SrLi2SiTe4 (I222)

This crystal was modelled from SrAg2SiTe4 (I222; itself a constructed crystal) by replacing Ag by Li.

Our DFT code relaxed the cell in r2SCAN, with our DFT code's soft PAW datasets, plane waves to 500 eV, Gaussian smearing of 0.02 eV. A copy was also relaxed with the hybrid HSE06 (our DFT code) and PBEsol (our DFT code).

Computing times, on virtual CPUs of a shared AMD EPYC server
Method | k-points | One run
r2SCAN (our DFT code) | 5×5×5 | 65 s on 1 CPU
r2SCAN (VASP) | 5×5×5 | not given
PBEsol (our DFT code) | 5×5×5 | 30 s on 1 CPU
TASK (GPAW) | 5×5×5 | not given
MS2 (GPAW) | 5×5×5 | not given
HSE06 (our DFT code) | 3×3×3 | 62 s on 1 CPU
One run is the wall time to compute the 8-atom cell from scratch, at fixed geometry with those k-points, plus any analysis of its bands, orbitals and charges, which differs between methods. Semilocal runs correct the energies, forces and stresses of HSE06 (our DFT code) for a coarse k-mesh, and a single run's time leaves them out.

To within 0.02 Å, the relaxed crystal has the higher symmetry I-42m. In a test of crystals so near a higher symmetry, about one in twenty had stopped over 1 meV per atom short of its minimum. Spin-orbit coupling is left out of the properties listed below, though the crystal holds Te. The HSE06 k-mesh is coarse, which can put its gap about 0.1 eV off.

The crystal is orthorhombic (I222). Its primitive cell in JSON:
{"lattice_angstrom": [[-3.7429, 3.743, 4.3224], [3.7429, -3.743, 4.3224], [3.7429, 3.743, -4.3224]], "species": ["Si", "Sr", "Li", "Li", "Te", "Te", "Te", "Te"], "fractional": [[0.5, 0.0, 0.5], [0.0, 0.5, 0.5], [0.2499, 0.2499, 0.0], [0.7501, 0.7501, 0.0], [0.1393, 0.0304, 0.5], [0.5304, 0.6393, 0.5], [0.8607, 0.3607, 0.8912], [0.4696, 0.9696, 0.1088]]}

At 0 K, r2SCAN finds no imaginary vibration at the zone centre.

Property | Method and value
Band gap (eV) | r2SCAN gives 0.97, HSE06 gives 1.31, PBEsol gives 0.45
Formation energy (eV/atom) | r2SCAN gives −1.008, HSE06 gives −0.986, PBEsol gives −0.841
Volume per atom (Å³) | r2SCAN gives 30.28, HSE06 gives 30.00, PBEsol gives 28.89
Bulk modulus (GPa) | PBEsol gives 29

In r2SCAN the gap is direct; the valence edge is mainly Te p; the conduction edge is mainly Te p and Si s. TASK in the program GPAW disagrees on the band gap, giving 1.66 eV.